Relaxed structures from a DFT study of the coincidence interface of B20 CoSi(001) with N-terminated TiN(111)

They can include metastable forms and reference structures, such as a clean host or a free molecule. Learned potentials proposed many of the starting structures, and made any amorphous part.

A slab (Co46N60Si46Ti45), relaxed in r2SCAN with the first 30 atoms held:
197
Lattice="8.7644 0 0 -4.3822 13.1466 0 0 0 29.0914" pbc="T T F"
Ti 0 1.753 21.87
Ti 2.921 1.753 21.87
Ti 5.843 1.753 21.87
Ti -1.461 4.382 21.87
Ti 1.461 4.382 21.87
Ti 4.382 4.382 21.87
Ti 0 7.012 21.87
Ti 2.921 7.012 21.87
Ti 5.843 7.012 21.87
Ti -1.461 9.641 21.87
Ti 1.461 9.641 21.87
Ti 4.382 9.641 21.87
Ti -2.921 12.27 21.87
Ti 0 12.27 21.87
Ti 2.921 12.27 21.87
N 0 0 23.091
N 2.921 0 23.091
N 5.843 0 23.091
N 1.461 2.629 23.091
N 4.382 2.629 23.091
N 7.304 2.629 23.091
N 0 5.259 23.091
N 2.921 5.259 23.091
N 5.843 5.259 23.091
N -1.461 7.888 23.091
N 1.461 7.888 23.091
N 4.382 7.888 23.091
N -2.921 10.517 23.091
N 0 10.517 23.091
N 2.921 10.517 23.091
Si 0.18 1.904 6.931
Si 4.561 1.9 6.906
Si 0.177 6.283 6.931
Si 4.559 6.287 6.897
Si 0.18 10.66 6.92
Si 4.564 10.679 6.902
Co 0.984 4.087 6.982
Co 5.368 4.089 6.959
Co 0.983 8.461 6.977
Co 5.371 8.471 6.951
Co 0.991 12.848 6.964
Co -3.39 12.858 6.962
Si -1.207 4.026 7.536
Si 3.17 4.022 7.522
Si -1.207 8.407 7.532
Si 3.173 8.405 7.51
Si -1.206 12.787 7.518
Si 3.18 12.788 7.526
Co -2.045 10.633 7.743
Co 2.332 10.631 7.743
Co 2.331 1.872 7.767
Co 6.715 1.873 7.757
Co -2.049 6.25 7.753
Co 2.327 6.258 7.757
Co 4.452 0.947 9.029
Si 5.344 3.189 9.029
Co 4.439 5.35 9.024
Si 5.336 7.571 9.017
Co 4.449 9.738 9.011
Si 0.966 11.935 9.05
Si -3.398 11.961 9.046
Co 0.092 0.958 9.052
Si 0.96 3.187 9.072
Co 0.079 5.349 9.058
Si 0.954 7.57 9.075
Co 0.087 9.724 9.056
Si 6.728 0.976 9.848
Si -2.036 9.742 9.845
Si 2.332 0.987 9.885
Co 3.202 3.132 9.917
Co 7.614 3.116 9.948
Si 2.311 5.374 9.878
Si 6.726 5.371 9.861
Co -1.157 7.493 9.938
Co 3.181 7.506 9.905
Si 2.328 9.748 9.876
Co -1.161 11.875 9.921
Co 3.221 11.9 9.895
Co 5.413 4.057 11.139
Co 5.433 8.423 11.102
Si 4.527 1.803 11.186
Co 0.997 4.09 11.207
Si 4.564 6.253 11.184
Co 0.995 8.443 11.237
Si 4.581 10.62 11.209
Co -3.295 12.823 11.21
Co 1.069 12.797 11.165
Si 0.132 1.793 11.351
Si 0.107 6.193 11.391
Si 0.158 10.587 11.381
Co 6.654 1.76 12.07
Si -1.189 3.999 12.089
Si 3.119 3.973 12.054
Co 6.679 6.209 12.123
Si 3.117 8.304 12.065
Si -1.226 8.416 12.073
Co -2.08 10.593 12.076
Co 2.307 10.691 12.051
Si -1.156 12.627 12.1
Si 3.251 12.72 12.077
Co 2.209 1.908 12.182
Co 2.144 6.31 12.329
Co 4.469 5.369 13.147
Co 4.369 9.629 13.148
Co 4.471 0.952 13.186
Si 5.3 3.195 13.343
Co 0.207 0.805 13.542
Co 0.092 9.708 13.621
Co 0.093 5.23 13.802
Si 0.95 2.998 13.959
Si 0.923 7.569 13.976
Si 6.576 0.608 14.112
Si 2.447 0.655 14.118
Co 7.426 2.912 14.105
Co -1.433 7.538 14.134
Si 4.855 7.578 14.053
Si -2.369 9.707 14.112
Si 2.325 9.91 14.082
Si 2.495 5.147 14.21
Si 6.48 5.202 14.219
Co 3.64 11.862 14.219
Co 3.283 2.897 14.282
N 5.848 0.113 15.64
N 0.029 10.479 15.603
N 2.907 10.538 15.603
N 4.361 13.129 15.553
N 2.852 0.011 15.67
N 1.518 2.673 15.67
N 1.486 7.82 15.677
N -2.85 10.407 15.661
N 4.365 2.701 15.813
N 0.029 5.3 15.788
N 4.42 7.807 15.76
N 7.299 2.661 15.914
N 2.888 5.312 15.87
N 5.873 5.257 15.858
N -1.466 7.88 15.906
Ti 4.381 0.951 16.747
Ti 0 3.583 16.748
Ti 0.014 8.859 16.687
Ti -1.434 11.429 16.663
Ti 4.399 11.402 16.714
Ti 1.416 11.455 16.711
Ti 1.366 0.851 16.782
Ti 7.314 0.935 16.844
Ti 5.834 3.506 16.846
Ti -1.418 6.187 16.83
Ti 2.938 8.729 16.804
Ti 2.92 3.517 16.853
Ti 4.394 6.148 16.872
Ti 1.435 6.174 16.894
Ti -2.905 8.763 16.891
N 1.466 9.66 18.018
N 4.378 9.657 18.044
N -2.919 12.261 18.006
N -0.009 12.293 17.99
N 2.922 12.26 18.015
N 0.008 1.751 18.081
N 2.897 1.756 18.06
N 5.822 1.757 18.084
N -1.445 4.393 18.138
N 1.446 4.388 18.13
N 4.379 4.393 18.13
N 0.008 7.027 18.135
N 2.929 7.04 18.098
N 5.848 7.013 18.137
N -1.437 9.662 18.064
Ti 2.926 0 19.252
Ti 1.452 2.614 19.3
Ti 4.387 2.622 19.33
Ti 7.314 2.598 19.312
Ti 2.919 5.286 19.346
Ti 5.847 5.265 19.342
Ti -1.447 7.895 19.334
Ti 1.463 7.921 19.303
Ti 4.377 7.916 19.33
Ti -2.921 10.543 19.277
Ti 0.01 10.527 19.255
Ti 2.927 10.545 19.269
Ti 1.461 13.132 19.267
Ti 4.382 13.136 19.284
Ti 0.004 5.239 19.353
N 1.458 0.874 20.467
N 4.377 0.876 20.468
N 7.305 0.875 20.48
N -0.002 3.512 20.503
N 2.92 3.511 20.49
N 5.84 3.508 20.501
N 4.386 6.149 20.501
N -1.457 6.15 20.506
N 1.46 6.151 20.502
N -2.915 8.793 20.485
N 0.003 8.793 20.487
N 2.92 8.791 20.479
N -1.459 11.41 20.455
N 1.46 11.408 20.461
N 4.383 11.405 20.465

A slab (Co54N60Si54Ti45), relaxed in r2SCAN with the first 30 atoms held:
213
Lattice="8.7644 0 0 -4.3822 13.1466 0 0 0 29.0914" pbc="T T F"
Ti 0 1.753 21.87
Ti 2.921 1.753 21.87
Ti 5.843 1.753 21.87
Ti -1.461 4.382 21.87
Ti 1.461 4.382 21.87
Ti 4.382 4.382 21.87
Ti 0 7.012 21.87
Ti 2.921 7.012 21.87
Ti 5.843 7.012 21.87
Ti -1.461 9.641 21.87
Ti 1.461 9.641 21.87
Ti 4.382 9.641 21.87
Ti -2.921 12.27 21.87
Ti 0 12.27 21.87
Ti 2.921 12.27 21.87
N 0 0 23.091
N 2.921 0 23.091
N 5.843 0 23.091
N 1.461 2.629 23.091
N 4.382 2.629 23.091
N 7.304 2.629 23.091
N 0 5.259 23.091
N 2.921 5.259 23.091
N 5.843 5.259 23.091
N -1.461 7.888 23.091
N 1.461 7.888 23.091
N 4.382 7.888 23.091
N -2.921 10.517 23.091
N 0 10.517 23.091
N 2.921 10.517 23.091
Co -0.124 0.655 5.444
Co 4.26 0.655 5.442
Si -0.931 2.86 5.407
Si 3.452 2.86 5.407
Si -0.929 7.232 5.423
Si 3.455 7.231 5.425
Si -0.928 11.611 5.401
Si 3.453 11.61 5.401
Co -0.121 5.041 5.466
Co 4.263 5.04 5.466
Co -0.118 9.409 5.46
Co 4.264 9.408 5.463
Si 2.065 0.592 6.012
Si 6.447 0.593 6.015
Si 2.068 4.979 6.03
Si 6.45 4.98 6.033
Si -2.313 9.348 6.024
Si 2.069 9.348 6.026
Co 1.222 2.828 6.241
Co 5.605 2.828 6.244
Co -3.159 11.577 6.236
Co 1.225 11.579 6.239
Co 1.226 7.202 6.262
Co 5.609 7.203 6.266
Co 3.357 1.912 7.523
Co 7.736 1.916 7.527
Co -1.018 10.666 7.524
Co 3.363 10.666 7.528
Si -0.138 12.902 7.524
Si 4.238 12.899 7.522
Si -0.145 4.143 7.552
Si 4.241 4.14 7.552
Co -1.024 6.294 7.552
Co 3.361 6.294 7.551
Si -0.139 8.516 7.557
Si 4.242 8.516 7.561
Si 1.222 1.938 8.337
Si 5.604 1.943 8.344
Si -3.154 10.683 8.341
Si 1.231 10.686 8.343
Co 2.105 4.083 8.414
Co 6.484 4.092 8.429
Si 1.226 6.321 8.37
Si 5.608 6.323 8.378
Co -2.27 8.458 8.434
Co 2.113 8.459 8.432
Co -2.269 12.838 8.379
Co 2.11 12.837 8.396
Co -0.096 0.62 9.654
Co 4.296 0.617 9.666
Co -0.096 5.013 9.705
Co 4.305 4.998 9.704
Co -0.067 9.384 9.706
Co 4.31 9.373 9.714
Si -0.96 11.518 9.732
Si 3.414 11.514 9.747
Si 3.412 2.767 9.753
Si 7.787 2.779 9.752
Si 3.43 7.147 9.786
Si -0.962 7.155 9.79
Si 2.036 0.563 10.493
Si 6.414 0.575 10.516
Si 2.05 4.956 10.549
Co -3.209 11.556 10.549
Co 1.149 2.804 10.584
Co 5.535 2.817 10.61
Si 6.427 4.976 10.597
Co 1.18 7.2 10.609
Co 5.553 7.204 10.644
Si -2.331 9.313 10.593
Si 2.06 9.3 10.604
Co 1.185 11.54 10.587
Co 3.364 1.812 11.817
Co 7.725 1.86 11.817
Co -0.983 10.634 11.847
Co 3.385 6.233 11.882
Co -0.98 6.299 11.922
Co 3.378 10.608 11.868
Si -0.143 4.123 12.027
Si -0.14 12.828 11.966
Si 4.248 12.898 11.957
Si 4.248 4.069 12.09
Si -0.094 8.523 12.102
Si 4.25 8.429 12.188
Si 1.218 1.833 12.722
Co 6.491 4.026 12.729
Co 2.045 4.053 12.718
Si 1.234 6.254 12.736
Si -3.193 10.655 12.664
Co -2.319 12.751 12.657
Co 2.106 12.778 12.651
Si 5.628 1.821 12.8
Si 5.648 6.322 12.801
Co 2.088 8.448 12.82
Co -2.252 8.529 12.843
Si 1.231 10.674 12.799
Co 3.994 2.7 14.022
Co 4.405 0.233 14.203
Co 4.498 5.067 14.243
Co 0.092 7.592 14.269
Co 4.341 9.484 14.282
Si 2.726 12.324 14.635
Si 7.252 4.307 14.729
Si -1.491 9.601 14.669
Si -2.751 12.386 14.702
Si 0.085 1.821 14.756
Si 1.562 4.316 14.77
Co 1.416 9.623 14.832
N 0.021 0.07 15.389
N 2.962 10.738 15.446
N 0.006 5.008 15.49
N -2.822 10.684 15.465
N 7.473 2.643 15.563
N 5.949 5.137 15.629
N 2.86 5.154 15.632
N 1.41 7.861 15.645
N -1.439 8.038 15.636
N -0.171 10.434 15.594
N 1.377 2.683 15.704
N 4.398 7.978 15.684
N -1.491 13.121 15.683
N 1.485 13.083 15.655
N 4.403 2.607 15.787
Ti 4.38 6.205 16.624
Ti 2.935 8.749 16.673
Ti 4.389 0.875 16.769
Ti -1.466 6.286 16.762
Ti 1.47 6.271 16.771
Ti 5.801 8.738 16.829
Ti 0.04 8.783 16.845
Ti 1.392 11.335 16.839
Ti 7.246 0.923 16.924
Ti 2.993 3.447 16.89
Ti 5.8 3.445 16.896
Ti 4.373 11.35 16.913
Ti 1.526 0.934 16.971
Ti 0.004 3.523 17.046
Ti -1.414 11.391 16.955
N 4.389 4.415 18.043
N -0.01 7.01 18.047
N 2.931 7.032 17.969
N 5.831 7.02 17.991
N 4.36 9.659 18.027
N 2.919 12.273 18.047
N -0.003 1.746 18.121
N 2.942 1.747 18.112
N 5.834 1.736 18.096
N -1.466 4.414 18.082
N 1.469 4.412 18.098
N -1.47 9.647 18.102
N 1.47 9.654 18.073
N -2.933 12.275 18.074
N 0.02 12.273 18.079
Ti 4.38 7.924 19.237
Ti 0.013 0.023 19.305
Ti 2.92 0.002 19.297
Ti 5.838 0.004 19.29
Ti 1.449 2.637 19.348
Ti 4.397 2.607 19.302
Ti 7.306 2.623 19.339
Ti 2.925 5.247 19.29
Ti -0.008 5.288 19.322
Ti 5.842 5.273 19.267
Ti -1.46 7.914 19.288
Ti 1.45 7.911 19.268
Ti -2.936 10.547 19.323
Ti -0.009 10.524 19.343
Ti 2.913 10.526 19.293
N 1.46 0.884 20.507
N 4.387 0.878 20.508
N 7.3 0.885 20.496
N 0 3.531 20.503
N 2.927 3.535 20.489
N 5.84 3.534 20.486
N -1.466 6.161 20.469
N 1.47 6.157 20.466
N 4.378 6.159 20.456
N 0.002 8.775 20.49
N 2.922 8.777 20.469
N 5.835 8.776 20.47
N -1.462 11.396 20.503
N 1.462 11.395 20.491
N 4.377 11.399 20.487

A slab (Co50N60Si50Ti45), relaxed in r2SCAN with the first 30 atoms held:
205
Lattice="8.7644 0 0 -4.3822 13.1466 0 0 0 29.0914" pbc="T T F"
Ti 0 1.753 21.87
Ti 2.921 1.753 21.87
Ti 5.843 1.753 21.87
Ti -1.461 4.382 21.87
Ti 1.461 4.382 21.87
Ti 4.382 4.382 21.87
Ti 0 7.012 21.87
Ti 2.921 7.012 21.87
Ti 5.843 7.012 21.87
Ti -1.461 9.641 21.87
Ti 1.461 9.641 21.87
Ti 4.382 9.641 21.87
Ti -2.921 12.27 21.87
Ti 0 12.27 21.87
Ti 2.921 12.27 21.87
N 0 0 23.091
N 2.921 0 23.091
N 5.843 0 23.091
N 1.461 2.629 23.091
N 4.382 2.629 23.091
N 7.304 2.629 23.091
N 0 5.259 23.091
N 2.921 5.259 23.091
N 5.843 5.259 23.091
N -1.461 7.888 23.091
N 1.461 7.888 23.091
N 4.382 7.888 23.091
N -2.921 10.517 23.091
N 0 10.517 23.091
N 2.921 10.517 23.091
Si -0.82 3.924 6.322
Si 3.563 3.925 6.321
Si -0.819 8.302 6.336
Si 3.563 8.296 6.331
Si -0.82 12.678 6.32
Si 3.56 12.68 6.317
Co -0.014 1.722 6.362
Co 4.369 1.721 6.361
Co -0.01 6.108 6.372
Co 4.372 6.106 6.375
Co -0.011 10.477 6.377
Co 4.37 10.473 6.371
Si 2.175 1.657 6.929
Si 6.557 1.66 6.937
Si 2.177 6.046 6.945
Si 6.561 6.045 6.944
Si -2.206 10.413 6.94
Si 2.175 10.416 6.941
Co 1.335 3.89 7.153
Co 5.716 3.894 7.159
Co 1.335 8.273 7.175
Co 5.718 8.267 7.177
Co -3.05 12.643 7.154
Co 1.333 12.644 7.159
Si -0.027 0.822 8.442
Si 4.354 0.824 8.445
Co -0.91 2.987 8.448
Co 3.469 2.982 8.44
Co -0.903 11.73 8.443
Co 3.472 11.728 8.437
Si -0.032 5.211 8.453
Si 4.351 5.209 8.463
Co -0.92 7.365 8.459
Co 3.469 7.361 8.462
Si -0.031 9.578 8.479
Si 4.34 9.576 8.464
Co 2.216 0.758 9.31
Co 6.611 0.773 9.298
Si 1.336 3.004 9.257
Si 5.725 3.02 9.265
Co 2.212 5.165 9.326
Co 6.603 5.166 9.331
Si 1.338 7.404 9.289
Si 5.725 7.383 9.296
Co -2.159 9.511 9.332
Si -3.042 11.742 9.25
Si 1.335 11.751 9.266
Co 2.202 9.534 9.368
Co 0.009 1.678 10.595
Co 4.385 1.702 10.58
Co 0.03 6.094 10.566
Co 4.408 6.073 10.609
Co 0.011 10.418 10.643
Co 4.42 10.421 10.607
Si -0.851 12.568 10.642
Si 3.518 12.553 10.636
Si 3.514 3.843 10.66
Si -0.829 3.889 10.683
Si -0.858 8.19 10.749
Si 3.53 8.228 10.658
Si 2.126 1.593 11.445
Si 6.544 1.632 11.416
Co 1.311 12.594 11.435
Co 1.303 3.885 11.461
Co 5.671 3.92 11.5
Si 2.071 6.007 11.524
Si -2.239 10.334 11.492
Co -3.098 12.572 11.481
Si 6.591 6.032 11.552
Co 5.699 8.23 11.558
Co 1.258 8.294 11.639
Si 2.106 10.414 11.603
Si 4.378 0.757 12.721
Co 3.401 7.375 12.699
Si -0.084 0.754 12.778
Co 3.383 2.847 12.822
Co -0.923 2.995 12.756
Si 4.308 5.312 12.818
Co -0.93 11.644 12.77
Co 3.601 11.617 12.762
Co -0.88 7.3 12.925
Si 4.382 9.505 12.893
Si -0.069 9.565 12.964
Co 2.164 0.462 13.608
Co 6.523 0.847 13.587
Si 5.714 2.952 13.551
Si 1.2 3.185 13.567
Co 2.237 5.18 13.786
Co 6.343 5.312 13.816
Si 1.356 7.328 13.803
Si -3.041 11.452 13.842
Si -0.127 5.284 13.963
Si 5.27 7.415 14.017
Co 2.355 9.525 13.97
Co -2.212 9.283 14.053
Co -0.006 1.686 14.802
Si -0.071 12.136 14.752
Si 3.004 12.139 14.762
Si 3.04 1.975 14.876
Co 4.44 4.25 14.873
N 1.458 12.944 15.388
N 1.467 8.002 15.473
N -2.874 10.637 15.516
N 3.054 0.117 15.571
N 4.468 7.783 15.626
N -1.466 8.017 15.648
N 2.874 10.575 15.617
N -0.023 5.213 15.747
N 2.895 5.207 15.659
N 5.854 5.24 15.681
N 4.221 13.064 15.741
N 1.581 2.536 15.754
N 7.343 2.595 15.832
N -0.025 10.723 15.79
N 4.313 2.56 15.876
Ti -0.028 8.866 16.649
Ti -1.488 6.234 16.656
Ti 1.525 6.162 16.659
Ti -2.908 8.831 16.689
Ti 2.97 8.776 16.661
Ti 0.019 3.537 16.821
Ti 5.938 3.491 16.77
Ti 4.385 6.169 16.777
Ti 1.384 0.797 16.862
Ti 7.293 0.926 16.877
Ti 4.412 11.331 16.887
Ti -1.518 11.404 16.925
Ti 4.4 0.886 17.019
Ti 2.934 3.628 16.974
Ti 1.475 11.338 16.965
N -0.002 7.042 17.965
N 2.92 7.036 17.992
N 5.856 7.035 18.02
N 1.468 9.625 18.024
N 4.378 9.627 18.019
N -1.465 9.653 18.036
N 0 1.736 18.087
N 2.911 1.736 18.137
N 5.846 1.764 18.134
N -1.444 4.388 18.059
N 1.444 4.416 18.084
N 4.409 4.393 18.088
N -2.938 12.274 18.11
N -0.003 12.289 18.134
N 2.916 12.268 18.119
Ti 1.458 7.942 19.217
Ti 1.465 2.6 19.339
Ti 4.393 2.639 19.346
Ti 7.307 2.597 19.325
Ti 0.004 5.284 19.284
Ti 2.906 5.299 19.314
Ti 5.836 5.262 19.293
Ti -1.457 7.925 19.256
Ti 4.382 7.917 19.252
Ti -2.935 10.522 19.288
Ti -0.009 10.543 19.292
Ti 2.928 10.503 19.314
Ti -1.471 13.135 19.346
Ti 4.376 13.109 19.308
Ti 1.465 13.122 19.355
N -1.455 6.168 20.449
N 1.456 0.892 20.506
N 4.382 0.882 20.505
N 7.301 0.889 20.508
N 0.003 3.534 20.475
N 2.917 3.533 20.489
N 5.852 3.536 20.494
N 1.455 6.162 20.459
N 4.389 6.157 20.465
N -2.921 8.763 20.463
N -0.002 8.763 20.455
N 2.92 8.764 20.465
N -1.466 11.388 20.501
N 1.464 11.386 20.504
N 4.378 11.384 20.509

A slab (Co51N60Si51Ti45), relaxed in r2SCAN with the first 30 atoms held:
207
Lattice="8.7644 0 0 -4.3822 13.1466 0 0 0 29.0914" pbc="T T F"
Ti 0 1.753 21.87
Ti 2.921 1.753 21.87
Ti 5.843 1.753 21.87
Ti -1.461 4.382 21.87
Ti 1.461 4.382 21.87
Ti 4.382 4.382 21.87
Ti 0 7.012 21.87
Ti 2.921 7.012 21.87
Ti 5.843 7.012 21.87
Ti -1.461 9.641 21.87
Ti 1.461 9.641 21.87
Ti 4.382 9.641 21.87
Ti -2.921 12.27 21.87
Ti 0 12.27 21.87
Ti 2.921 12.27 21.87
N 0 0 23.091
N 2.921 0 23.091
N 5.843 0 23.091
N 1.461 2.629 23.091
N 4.382 2.629 23.091
N 7.304 2.629 23.091
N 0 5.259 23.091
N 2.921 5.259 23.091
N 5.843 5.259 23.091
N -1.461 7.888 23.091
N 1.461 7.888 23.091
N 4.382 7.888 23.091
N -2.921 10.517 23.091
N 0 10.517 23.091
N 2.921 10.517 23.091
Si 0.778 2.829 5.903
Si 5.157 2.828 5.899
Co 1.583 0.596 5.999
Co 5.965 0.595 5.994
Co 1.582 5.037 5.963
Co 5.965 5.04 5.96
Si 0.776 7.245 5.971
Si 5.159 7.248 5.97
Si -3.61 11.569 6.012
Si 0.771 11.563 6.009
Co -2.792 9.408 6.06
Co 1.588 9.404 6.06
Si -0.612 4.974 6.533
Si 3.771 4.974 6.534
Si 3.768 0.533 6.554
Si 8.149 0.533 6.556
Si -0.602 9.349 6.627
Si 3.778 9.346 6.622
Co 2.929 2.786 6.728
Co 7.308 2.784 6.72
Co -1.453 7.215 6.803
Co 2.928 7.215 6.804
Co -1.453 11.544 6.866
Co 2.93 11.54 6.856
Co 0.689 1.872 8.013
Co 5.057 1.87 8.014
Si 1.575 4.124 8.022
Si 5.95 4.114 8.013
Co 0.682 6.294 8.075
Co 5.061 6.296 8.072
Si -2.824 12.859 8.117
Si 1.552 12.854 8.102
Si -2.811 8.521 8.157
Si 1.562 8.517 8.16
Co 0.679 10.646 8.168
Co 5.059 10.643 8.158
Si 2.924 1.876 8.825
Si 7.315 1.871 8.807
Co -0.561 4.059 8.856
Co 3.819 4.061 8.857
Si -1.448 6.333 8.879
Si 2.927 6.333 8.885
Co -0.575 8.476 9.04
Co 3.799 8.473 9.031
Si -1.447 10.685 9.013
Si 2.922 10.682 9.013
Co -0.56 12.804 8.988
Co 3.82 12.787 8.984
Co 6.003 4.975 10.128
Co 1.637 0.564 10.243
Co 6.013 0.582 10.188
Si 0.722 2.719 10.189
Si 5.088 2.69 10.221
Co 1.603 5 10.16
Si 0.744 7.163 10.335
Si 5.142 7.163 10.295
Co -2.755 9.368 10.366
Co 1.614 9.374 10.37
Si -3.653 11.479 10.429
Si 0.763 11.536 10.47
Si -0.609 4.95 10.94
Si 3.755 4.958 10.938
Co 7.237 2.709 10.973
Co 2.864 2.764 10.962
Si 8.097 0.442 11.135
Si 3.778 0.483 11.164
Co -1.486 7.188 11.152
Co 2.861 7.197 11.19
Co -1.478 11.553 11.235
Si -0.65 9.34 11.316
Si 3.743 9.3 11.27
Co 2.883 11.523 11.287
Co 0.687 1.849 12.268
Si 5.942 4.051 12.338
Co 5.093 6.196 12.3
Co 5.08 1.791 12.372
Si 1.575 4.056 12.416
Co 0.702 6.212 12.495
Co 0.776 10.608 12.608
Co 4.991 10.595 12.58
Si -2.852 12.866 12.559
Si 1.621 8.523 12.713
Si 5.916 8.488 12.724
Co -0.636 3.912 12.935
Co 3.801 3.974 12.97
Si 7.28 1.724 13.079
Si 2.863 1.939 13.126
Si -1.553 6.043 13.126
Si 2.94 6.084 13.197
Co -0.771 12.982 13.54
Co 3.778 8.16 13.614
Co -0.69 8.335 13.567
Co 3.822 12.842 13.551
Si 2.968 10.589 13.772
Si 1.496 12.89 13.83
Si -0.836 10.641 14.148
Co 6.122 3.062 14.41
Si 0.578 6.654 14.636
Co 5.969 7.096 14.698
Co -2.694 12.016 14.714
Si 0.081 3.592 14.853
Si 4.26 4.433 14.952
N 4.375 13.127 15.508
N 2.944 0.013 15.566
N -1.387 7.869 15.635
N 4.349 7.894 15.554
N 2.857 10.511 15.584
N 1.459 13.089 15.625
N 5.708 5.243 15.673
N 0.088 5.27 15.691
N -2.942 10.482 15.724
N -0.073 10.503 15.747
N 1.357 2.774 15.763
N 4.457 2.805 15.753
N 7.436 2.791 15.78
N 1.409 7.687 15.757
N 3 5.213 15.863
Ti 2.927 8.745 16.543
Ti 1.435 0.928 16.611
Ti 4.326 0.911 16.616
Ti 7.354 0.873 16.635
Ti -0.059 8.735 16.732
Ti -2.941 8.895 16.679
Ti 1.43 11.397 16.737
Ti 4.366 11.429 16.666
Ti -1.51 6.148 16.807
Ti -1.479 11.436 16.836
Ti 2.873 3.468 16.943
Ti 4.397 6.265 16.861
Ti 5.914 3.509 16.966
Ti 1.57 6.071 17.004
Ti -0.003 3.488 17.205
N 2.922 1.73 18.033
N 5.851 1.74 18.023
N 1.451 9.626 18.002
N 4.358 9.655 17.997
N -2.944 12.286 18.007
N -0.003 12.283 18.024
N 2.913 12.268 17.986
N 0.004 1.706 18.084
N -0.008 6.997 18.1
N 2.935 7.042 18.101
N 5.859 7.041 18.062
N -1.472 9.646 18.058
N -1.469 4.45 18.168
N 1.49 4.381 18.205
N 4.394 4.398 18.164
Ti -0.005 0.024 19.23
Ti 2.921 0.035 19.243
Ti 5.842 0.038 19.238
Ti 4.396 2.621 19.325
Ti 5.852 5.252 19.339
Ti -1.473 7.892 19.288
Ti 1.469 7.928 19.289
Ti 4.376 7.888 19.27
Ti -2.935 10.517 19.306
Ti 0 10.527 19.308
Ti 2.923 10.526 19.257
Ti 1.482 2.613 19.351
Ti 7.308 2.62 19.355
Ti 2.938 5.249 19.377
Ti 0 5.285 19.379
N 1.459 11.4 20.435
N 4.374 11.392 20.445
N 1.463 0.861 20.481
N 4.385 0.877 20.466
N 7.295 0.866 20.477
N 0 3.5 20.534
N 2.938 3.496 20.523
N 5.837 3.503 20.516
N -1.465 6.172 20.509
N 1.47 6.165 20.512
N 4.39 6.17 20.509
N -2.921 8.8 20.469
N 0.001 8.797 20.461
N 2.92 8.8 20.456
N -1.468 11.399 20.452
